Relaxed structures: Fm-3m LiCl(100) on P-421m AgYTe2(100)

8 cells of LiCl(100) on 3 of AgYTe2(100), with [011] along [010]; the film is strained by −0.9% and −3.3% in the plane and +1.6% along its normal. The learned potential PET-MAD placed the film on the substrate, for up to three pairs of terminations. DFT then relaxed up to 6 Å on each side of the interface, with the rest of the substrate held and the rest of the film rigid, and the same atoms of each slab alone.

The interface (21 Ag, 64 Cl, 64 Li, 42 Te and 21 Y atoms), relaxed in r2SCAN+rVV10:
212
Lattice="0 7.1244 0 -13.9011 0 0 0 0 60.48" pbc="T T F"
Te -10.379 2.335 7.363
Te -5.745 2.335 7.363
Te -1.112 2.335 7.363
Y -12.708 3.375 8.955
Y -8.074 3.375 8.955
Y -3.44 3.375 8.955
Ag -10.1 0.658 9.483
Ag -5.466 0.658 9.483
Ag -0.832 0.658 9.483
Te -10.389 5.102 10.297
Te -5.755 5.102 10.297
Te -1.122 5.102 10.297
Te -12.605 1.523 11.256
Te -7.971 1.523 11.256
Te -3.338 1.523 11.256
Ag -9.312 3.663 12.614
Ag -4.678 3.663 12.614
Ag -0.044 3.663 12.614
Y -10.242 7.074 12.613
Y -5.608 7.074 12.613
Y -0.974 7.074 12.613
Te -12.577 5.682 14.041
Te -7.944 5.682 14.041
Te -3.31 5.682 14.041
Te -10.591 2.12 14.719
Te -5.958 2.12 14.719
Te -1.324 2.12 14.719
Ag -9.267 0 16.161
Ag -4.634 0 16.161
Ag 0 0 16.161
Y -12.964 3.562 16.161
Y -8.33 3.562 16.161
Y -3.696 3.562 16.161
Te -10.591 5.004 17.603
Te -5.958 5.004 17.603
Te -1.324 5.004 17.603
Te -12.577 1.442 18.281
Te -7.944 1.442 18.281
Te -3.31 1.442 18.281
Y -10.205 0 19.723
Y -5.571 0 19.723
Y -0.937 0 19.723
Ag -9.267 3.562 19.723
Ag -4.634 3.562 19.723
Ag 0 3.562 19.723
Te -12.577 5.682 21.165
Te -7.944 5.682 21.165
Te -3.31 5.682 21.165
Te -10.591 2.12 21.844
Te -5.958 2.12 21.844
Te -1.324 2.12 21.844
Ag -9.267 0 23.285
Ag -4.634 0 23.285
Ag 0 0 23.285
Y -12.964 3.562 23.285
Y -8.33 3.562 23.285
Y -3.696 3.562 23.285
Te -10.591 5.004 24.728
Te -5.958 5.004 24.728
Te -1.324 5.004 24.728
Te -12.577 1.442 25.406
Te -7.944 1.442 25.406
Te -3.31 1.442 25.406
Y -5.588 0.058 26.787
Ag -0.033 3.482 26.845
Y -10.275 0.032 26.859
Ag -9.359 3.437 26.863
Ag -4.673 3.458 26.861
Y -0.898 7.117 26.88
Te -7.941 5.586 28.118
Te -3.349 5.603 28.153
Te -12.562 5.505 28.266
Te -5.847 2.01 29.133
Te -1.181 2.058 29.144
Te -10.495 2.078 29.155
Ag -5.433 6.49 29.95
Ag -9.77 6.695 29.996
Ag -0.482 6.664 30.055
Y -3.522 3.726 30.404
Y -8.149 3.766 30.417
Y -12.831 3.569 30.844
Te -5.797 4.798 32.028
Te -10.376 4.989 31.981
Te -1.302 5.004 32.002
Cl -12.808 2.121 33.081
Li -11.186 1.117 34.73
Li -0.866 1.094 34.853
Li -11.014 4.97 34.912
Li -1.044 4.966 34.917
Cl -2.49 2.999 34.976
Cl -12.978 6.42 35.011
Cl -9.585 3.012 35.053
Li -4.383 4.846 35.086
Cl -2.666 6.65 35.082
Cl -9.427 6.669 35.139
Cl -6.054 3.018 35.171
Li -7.739 4.84 35.186
Cl -6.059 6.66 35.205
Li -7.757 1.29 35.334
Li -4.339 1.281 35.3
Cl -0.781 1.267 37.538
Li -12.983 6.569 37.525
Cl -11.308 1.268 37.595
Li -9.557 3.024 37.597
Li -2.541 3.032 37.558
Cl -11.282 4.781 37.611
Cl -0.808 4.778 37.586
Li -2.556 6.596 37.621
Cl -7.798 1.273 37.745
Cl -4.28 1.272 37.722
Li -6.042 3.057 37.689
Cl -7.803 4.814 37.687
Cl -4.284 4.81 37.662
Li -9.546 6.612 37.653
Li -6.043 6.591 37.668
Li -12.988 3.026 37.885
Li -11.256 1.252 40.245
Li -7.781 1.252 40.245
Li -4.306 1.252 40.245
Li -0.831 1.252 40.245
Cl -12.994 3.033 40.245
Cl -9.519 3.033 40.245
Cl -6.043 3.033 40.245
Cl -2.568 3.033 40.245
Li -11.256 4.814 40.245
Li -7.781 4.814 40.245
Li -4.306 4.814 40.245
Li -0.831 4.814 40.245
Cl -12.994 6.595 40.245
Cl -9.519 6.595 40.245
Cl -6.043 6.595 40.245
Cl -2.568 6.595 40.245
Cl -11.256 1.252 42.828
Cl -7.781 1.252 42.828
Cl -4.306 1.252 42.828
Cl -0.831 1.252 42.828
Li -12.994 3.033 42.828
Li -9.519 3.033 42.828
Li -6.043 3.033 42.828
Li -2.568 3.033 42.828
Cl -11.256 4.814 42.828
Cl -7.781 4.814 42.828
Cl -4.306 4.814 42.828
Cl -0.831 4.814 42.828
Li -12.994 6.595 42.828
Li -9.519 6.595 42.828
Li -6.043 6.595 42.828
Li -2.568 6.595 42.828
Li -11.256 1.252 45.411
Li -7.781 1.252 45.411
Li -4.306 1.252 45.411
Li -0.831 1.252 45.411
Cl -12.994 3.033 45.411
Cl -9.519 3.033 45.411
Cl -6.043 3.033 45.411
Cl -2.568 3.033 45.411
Li -11.256 4.814 45.411
Li -7.781 4.814 45.411
Li -4.306 4.814 45.411
Li -0.831 4.814 45.411
Cl -12.994 6.595 45.411
Cl -9.519 6.595 45.411
Cl -6.043 6.595 45.411
Cl -2.568 6.595 45.411
Cl -11.256 1.252 47.994
Cl -7.781 1.252 47.994
Cl -4.306 1.252 47.994
Cl -0.831 1.252 47.994
Li -12.994 3.033 47.994
Li -9.519 3.033 47.994
Li -6.043 3.033 47.994
Li -2.568 3.033 47.994
Cl -11.256 4.814 47.994
Cl -7.781 4.814 47.994
Cl -4.306 4.814 47.994
Cl -0.831 4.814 47.994
Li -12.994 6.595 47.994
Li -9.519 6.595 47.994
Li -6.043 6.595 47.994
Li -2.568 6.595 47.994
Cl -12.994 3.03 50.547
Cl -9.518 3.03 50.547
Cl -6.043 3.03 50.547
Cl -2.568 3.03 50.547
Cl -12.994 6.593 50.547
Cl -9.518 6.593 50.547
Cl -6.043 6.593 50.547
Cl -2.568 6.593 50.547
Li -11.25 1.256 50.614
Li -7.775 1.256 50.614
Li -4.3 1.256 50.614
Li -0.824 1.256 50.614
Li -11.25 4.818 50.614
Li -7.775 4.818 50.614
Li -4.3 4.818 50.614
Li -0.824 4.818 50.614
Li -12.992 3.034 52.998
Li -9.517 3.034 52.998
Li -6.041 3.034 52.998
Li -2.566 3.034 52.998
Li -12.992 6.597 52.998
Li -9.517 6.597 52.998
Li -6.041 6.597 52.998
Li -2.566 6.597 52.998
Cl -11.254 1.249 53.182
Cl -7.779 1.249 53.182
Cl -4.303 1.249 53.182
Cl -0.828 1.249 53.182
Cl -11.254 4.811 53.182
Cl -7.779 4.811 53.182
Cl -4.303 4.811 53.182
Cl -0.828 4.811 53.182

The strained slab of Fm-3m LiCl(100) alone (64 Cl and 64 Li atoms), relaxed in r2SCAN+rVV10:
128
Lattice="0 7.1244 0 -13.9011 0 0 0 0 32" pbc="T T F"
Cl -13.002 3.013 6.93
Cl -9.526 3.024 6.938
Cl -6.052 3.016 6.939
Cl -2.575 3.018 6.937
Cl -13 6.574 6.935
Cl -9.525 6.584 6.939
Cl -6.05 6.579 6.94
Cl -2.577 6.579 6.937
Li -11.265 1.246 7.132
Li -7.79 1.24 7.133
Li -4.313 1.238 7.131
Li -0.836 1.243 7.127
Li -11.268 4.804 7.129
Li -7.79 4.806 7.133
Li -4.314 4.804 7.133
Li -0.838 4.799 7.129
Li -13.004 3.02 9.496
Li -9.527 3.022 9.491
Li -6.053 3.022 9.49
Li -2.579 3.021 9.491
Li -13.004 6.583 9.489
Li -9.528 6.584 9.489
Li -6.052 6.585 9.493
Li -2.576 6.584 9.486
Cl -11.266 1.237 9.574
Cl -7.789 1.239 9.575
Cl -4.313 1.238 9.575
Cl -0.837 1.236 9.572
Cl -11.265 4.799 9.573
Cl -7.789 4.801 9.575
Cl -4.313 4.8 9.576
Cl -0.837 4.797 9.573
Li -11.265 1.24 12.133
Li -7.79 1.24 12.133
Li -4.314 1.24 12.133
Li -0.839 1.24 12.133
Cl -13.003 3.021 12.133
Cl -9.527 3.021 12.133
Cl -6.052 3.021 12.133
Cl -2.577 3.021 12.133
Li -11.265 4.802 12.133
Li -7.79 4.802 12.133
Li -4.314 4.802 12.133
Li -0.839 4.802 12.133
Cl -13.003 6.583 12.133
Cl -9.527 6.583 12.133
Cl -6.052 6.583 12.133
Cl -2.577 6.583 12.133
Cl -11.265 1.24 14.716
Cl -7.79 1.24 14.716
Cl -4.314 1.24 14.716
Cl -0.839 1.24 14.716
Li -13.003 3.021 14.716
Li -9.527 3.021 14.716
Li -6.052 3.021 14.716
Li -2.577 3.021 14.716
Cl -11.265 4.802 14.716
Cl -7.79 4.802 14.716
Cl -4.314 4.802 14.716
Cl -0.839 4.802 14.716
Li -13.003 6.583 14.716
Li -9.527 6.583 14.716
Li -6.052 6.583 14.716
Li -2.577 6.583 14.716
Li -11.265 1.24 17.299
Li -7.79 1.24 17.299
Li -4.314 1.24 17.299
Li -0.839 1.24 17.299
Cl -13.003 3.021 17.299
Cl -9.527 3.021 17.299
Cl -6.052 3.021 17.299
Cl -2.577 3.021 17.299
Li -11.265 4.802 17.299
Li -7.79 4.802 17.299
Li -4.314 4.802 17.299
Li -0.839 4.802 17.299
Cl -13.003 6.583 17.299
Cl -9.527 6.583 17.299
Cl -6.052 6.583 17.299
Cl -2.577 6.583 17.299
Cl -11.265 1.24 19.882
Cl -7.79 1.24 19.882
Cl -4.314 1.24 19.882
Cl -0.839 1.24 19.882
Li -13.003 3.021 19.882
Li -9.527 3.021 19.882
Li -6.052 3.021 19.882
Li -2.577 3.021 19.882
Cl -11.265 4.802 19.882
Cl -7.79 4.802 19.882
Cl -4.314 4.802 19.882
Cl -0.839 4.802 19.882
Li -13.003 6.583 19.882
Li -9.527 6.583 19.882
Li -6.052 6.583 19.882
Li -2.577 6.583 19.882
Cl -13.002 3.018 22.436
Cl -9.527 3.018 22.436
Cl -6.052 3.018 22.436
Cl -2.576 3.018 22.436
Cl -13.002 6.58 22.436
Cl -9.527 6.58 22.436
Cl -6.052 6.58 22.436
Cl -2.576 6.58 22.436
Li -11.259 1.243 22.503
Li -7.784 1.243 22.503
Li -4.308 1.243 22.503
Li -0.833 1.243 22.503
Li -11.259 4.806 22.503
Li -7.784 4.806 22.503
Li -4.308 4.806 22.503
Li -0.833 4.806 22.503
Li -13.001 3.022 24.886
Li -9.525 3.022 24.886
Li -6.05 3.022 24.886
Li -2.575 3.022 24.886
Li -13.001 6.584 24.886
Li -9.525 6.584 24.886
Li -6.05 6.584 24.886
Li -2.575 6.584 24.886
Cl -11.262 1.236 25.07
Cl -7.787 1.236 25.07
Cl -4.312 1.236 25.07
Cl -0.837 1.236 25.07
Cl -11.262 4.799 25.07
Cl -7.787 4.799 25.07
Cl -4.312 4.799 25.07
Cl -0.837 4.799 25.07
